Relaxed point defects in SiC (P42/mnm)

Each is one defect in a periodic cell, named by the atoms that it adds and removes. Nearby atoms may have rearranged, and its site needn't be the most stable one. Unless it was free, the lattice is the bulk crystal's, which may come from another functional.

One interstitial C atom (C33Si32, charge -1, atomic moments summing to 0.5 μB), loosely relaxed in r2SCAN:
65
Lattice="5.2887 5.2887 -6.1533 5.2887 -5.2887 -6.1533 -5.2887 5.2887 -6.1533" pbc="T T T"
Si 4.269 4.385 -15.356
C 4.231 6.288 -15.39
C 6.121 4.34 -15.329
C 6.948 1.718 -13.88
Si 8.839 1.734 -13.877
C 1.642 1.684 -13.847
Si 3.574 1.72 -13.844
Si 1.75 3.595 -13.816
C 3.621 3.609 -13.82
C 1.658 7.006 -13.84
Si 3.549 7.023 -13.838
C 4.372 0.96 -12.372
C 0.821 9.627 -12.396
Si 0.84 0.943 -12.332
Si 6.245 0.98 -12.336
C 9.517 0.999 -12.325
C 0.989 4.35 -12.301
Si 4.356 4.326 -12.28
C 4.291 6.25 -12.323
Si 0.927 6.259 -12.311
C 2.966 -0.745 -10.803
Si 3.404 1.198 -10.784
C 1.558 1.682 -10.783
C 6.94 1.711 -10.781
Si 8.824 1.747 -10.781
Si 1.766 3.563 -10.781
C 3.624 3.587 -10.781
C 1.669 7.072 -10.784
Si 1.423 8.962 -10.788
Si 4.355 4.325 -9.282
C 0.987 4.35 -9.262
Si 0.928 6.26 -9.254
Si 4.528 -0.931 -9.176
C 6.412 -0.912 -9.195
Si 0.843 0.945 -9.233
C 4.366 0.948 -9.193
Si 6.244 0.977 -9.229
Si -0.919 4.379 -9.247
C 4.293 6.248 -9.237
C -0.991 6.285 -9.25
Si 1.705 -1.679 -7.72
C 3.641 -1.657 -7.717
C 1.64 1.684 -7.717
Si 3.572 1.718 -7.721
Si -3.587 3.608 -7.692
C -1.651 3.633 -7.687
Si 1.745 3.596 -7.745
C 3.615 3.607 -7.744
C 0.994 -0.952 -6.164
Si 4.371 -0.909 -6.159
Si 0.905 0.944 -6.172
C 4.297 0.996 -6.16
Si -0.776 4.365 -6.221
C 1.115 4.378 -6.213
Si 4.262 4.385 -6.209
Si 1.716 -1.687 -4.63
C 3.628 -1.647 -4.627
Si -1.683 1.736 -4.625
C 1.637 1.697 -4.629
Si 3.551 1.736 -4.628
C -1.196 3.548 -4.618
Si 1.724 3.603 -4.629
C 3.619 3.633 -4.628
C 0.994 -0.954 -3.095
Si 0.908 0.942 -3.086

One interstitial C atom (C33Si32, charge -3, atomic moments summing to 0.6 μB), relaxed in r2SCAN:
65
Lattice="5.2887 5.2887 -6.1533 5.2887 -5.2887 -6.1533 -5.2887 5.2887 -6.1533" pbc="T T T"
C 6.241 4.325 -15.366
Si 4.344 4.378 -15.391
C 4.281 6.276 -15.365
C 7.027 1.679 -13.89
Si 3.626 1.762 -13.863
C 3.61 3.652 -13.863
C 1.68 6.925 -13.863
Si 1.665 8.815 -13.863
C 1.704 1.637 -13.839
Si 1.724 3.554 -13.829
C 4.517 1.185 -12.401
C 0.771 9.392 -12.401
Si 1.099 0.746 -12.256
Si 6.3 0.948 -12.348
C 9.601 0.945 -12.311
C 0.985 4.347 -12.312
Si 4.353 4.322 -12.302
C 6.275 4.285 -12.313
C 4.305 6.23 -12.312
Si 0.937 6.254 -12.303
C 2.65 -0.012 -11.381
Si 3.486 1.521 -10.815
C 6.998 1.654 -10.767
Si 7.018 3.544 -10.779
Si 1.692 3.609 -10.756
C 3.591 3.599 -10.778
C 1.7 6.979 -10.778
Si 3.6 6.968 -10.756
C 1.454 1.818 -10.707
Si 4.34 4.323 -9.254
C 6.259 4.275 -9.259
C -0.969 6.302 -9.26
Si 0.95 6.253 -9.253
Si 4.406 -0.953 -9.21
C 6.301 -0.987 -9.21
Si 6.234 0.91 -9.238
Si 0.887 0.952 -9.212
C 4.337 0.962 -9.212
Si -0.936 4.391 -9.217
C 0.956 4.356 -9.217
C 4.335 6.221 -9.216
Si 3.622 -3.583 -7.688
Si 1.735 -1.72 -7.715
C 3.653 -1.665 -7.668
Si -1.721 1.734 -7.677
C 1.638 1.664 -7.669
Si 3.555 1.72 -7.715
C -1.701 3.65 -7.687
Si 1.669 3.583 -7.688
C 3.551 3.609 -7.737
C 4.304 1.004 -6.159
C 0.979 4.343 -6.158
Si 4.277 4.342 -6.195
Si 4.382 -0.905 -6.146
Si 0.909 0.905 -6.147
Si -1.093 4.539 -6.105
Si -3.491 3.758 -4.662
Si 3.612 -3.572 -4.626
C 3.636 -1.651 -4.617
C 1.653 1.65 -4.617
Si 3.56 1.743 -4.625
C -1.442 3.468 -4.551
Si 1.677 3.571 -4.625
C 3.58 3.634 -4.614
Si 0.938 0.897 -3.063

One interstitial Si atom (C32Si33, charge +4), loosely relaxed in r2SCAN:
65
Lattice="5.2887 5.2887 -6.1533 5.2887 -5.2887 -6.1533 -5.2887 5.2887 -6.1533" pbc="T T T"
Si 4.398 4.38 -15.426
Si 8.786 1.731 -13.876
Si 3.668 1.799 -13.92
Si 1.819 3.648 -13.918
C 3.679 3.655 -13.854
Si 1.749 8.77 -13.879
C 1.668 1.656 -13.794
C 6.878 1.675 -13.842
Si 6.985 3.589 -13.849
C 1.685 6.868 -13.842
Si 3.606 6.965 -13.849
Si 2.161 0.51 -12.31
C 4.09 0.894 -12.31
Si 6.242 0.876 -12.309
Si 0.521 2.148 -12.311
C 0.915 4.074 -12.309
Si 4.421 4.401 -12.31
Si 0.89 6.231 -12.309
C 1.668 1.655 -10.827
C 6.878 1.675 -10.776
Si 6.986 3.589 -10.77
C 3.68 3.655 -10.766
C 1.686 6.868 -10.777
Si 3.606 6.965 -10.77
Si 8.785 1.73 -10.742
Si 3.667 1.799 -10.699
Si 1.82 3.649 -10.7
Si 1.749 8.77 -10.741
C 0.999 -0.988 -9.256
C -0.978 0.978 -9.255
C 6.283 -0.991 -9.247
Si 4.364 -0.945 -9.234
Si 0.928 0.911 -9.234
Si 6.21 0.905 -9.231
C 4.311 0.969 -9.218
Si -0.926 4.343 -9.232
C 0.993 4.298 -9.219
Si 4.397 4.38 -9.193
Si 0.922 6.194 -9.234
C -0.977 6.257 -9.248
C 3.602 -1.66 -7.706
C 1.694 1.682 -7.715
Si 3.592 1.745 -7.685
C -1.638 3.578 -7.706
Si 1.763 3.576 -7.686
C 3.682 3.658 -7.654
C 4.284 -4.185 -6.156
C 1.009 -0.954 -6.156
Si 4.226 -0.882 -6.157
C -0.942 0.985 -6.156
Si 0.968 0.951 -6.156
C 4.315 0.972 -6.156
Si -0.863 4.203 -6.156
C -4.158 4.266 -6.156
C 0.995 4.303 -6.156
Si 4.492 4.47 -6.156
C 3.683 3.658 -4.658
C 3.603 -1.661 -4.607
C 1.695 1.681 -4.597
Si 3.592 1.745 -4.627
C -1.638 3.578 -4.606
Si 1.763 3.576 -4.627
C 0.998 -0.989 -3.057
Si 0.927 0.911 -3.079
C -0.979 0.978 -3.056

One interstitial Si atom (C32Si33, charge +3, atomic moments summing to 0.5 μB), loosely relaxed in r2SCAN:
65
Lattice="5.2887 5.2887 -6.1533 5.2887 -5.2887 -6.1533 -5.2887 5.2887 -6.1533" pbc="T T T"
C 6.264 4.278 -15.406
Si 4.377 4.398 -15.424
C 6.949 1.66 -13.863
Si 3.704 1.808 -13.873
Si 8.817 1.753 -13.886
Si 1.804 3.632 -13.92
Si 6.982 3.57 -13.851
C 3.652 3.681 -13.859
Si 1.708 8.743 -13.874
C 1.714 1.605 -13.778
C 1.71 6.837 -13.848
Si 2.081 0.331 -12.309
Si 6.271 0.913 -12.309
C 4.361 1.05 -12.31
Si 0.573 2.092 -12.31
C 0.896 4.043 -12.309
Si 4.4 4.41 -12.31
Si 0.907 6.232 -12.31
C 0.974 9.443 -12.31
C 1.714 1.605 -10.841
C 6.949 1.66 -10.756
Si 6.983 3.57 -10.767
C 3.652 3.68 -10.76
C 1.71 6.837 -10.771
Si 3.704 1.808 -10.746
Si 8.817 1.754 -10.733
Si 1.804 3.632 -10.699
Si 1.708 8.743 -10.745
C 6.252 -1.016 -9.246
Si 4.34 -0.921 -9.238
Si 0.953 0.893 -9.24
Si 6.229 0.89 -9.242
C -0.941 1.005 -9.249
C 4.329 0.996 -9.228
C 0.963 4.273 -9.22
C 6.264 4.278 -9.213
Si -0.949 4.368 -9.228
Si 4.377 4.398 -9.196
Si 0.94 6.179 -9.224
C -0.959 6.285 -9.237
C 3.593 -1.631 -7.703
Si -1.663 1.706 -7.691
C 1.705 1.66 -7.713
Si 3.597 1.758 -7.694
C -1.675 3.612 -7.7
Si 1.725 3.565 -7.676
C 3.629 3.676 -7.671
C 4.293 -4.173 -6.156
C 0.988 -0.98 -6.156
Si 4.237 -0.871 -6.156
Si 0.973 0.932 -6.156
C -0.927 1 -6.156
C 4.335 0.995 -6.156
C 0.97 4.306 -6.156
Si -0.931 4.356 -6.156
Si 4.416 4.455 -6.156
C 3.593 -1.631 -4.61
Si -1.664 1.706 -4.621
C 1.705 1.66 -4.6
Si 3.597 1.759 -4.617
C -1.676 3.613 -4.613
Si 1.725 3.565 -4.636
C 3.629 3.677 -4.642
Si 0.953 0.893 -3.073
C -0.941 1.005 -3.063
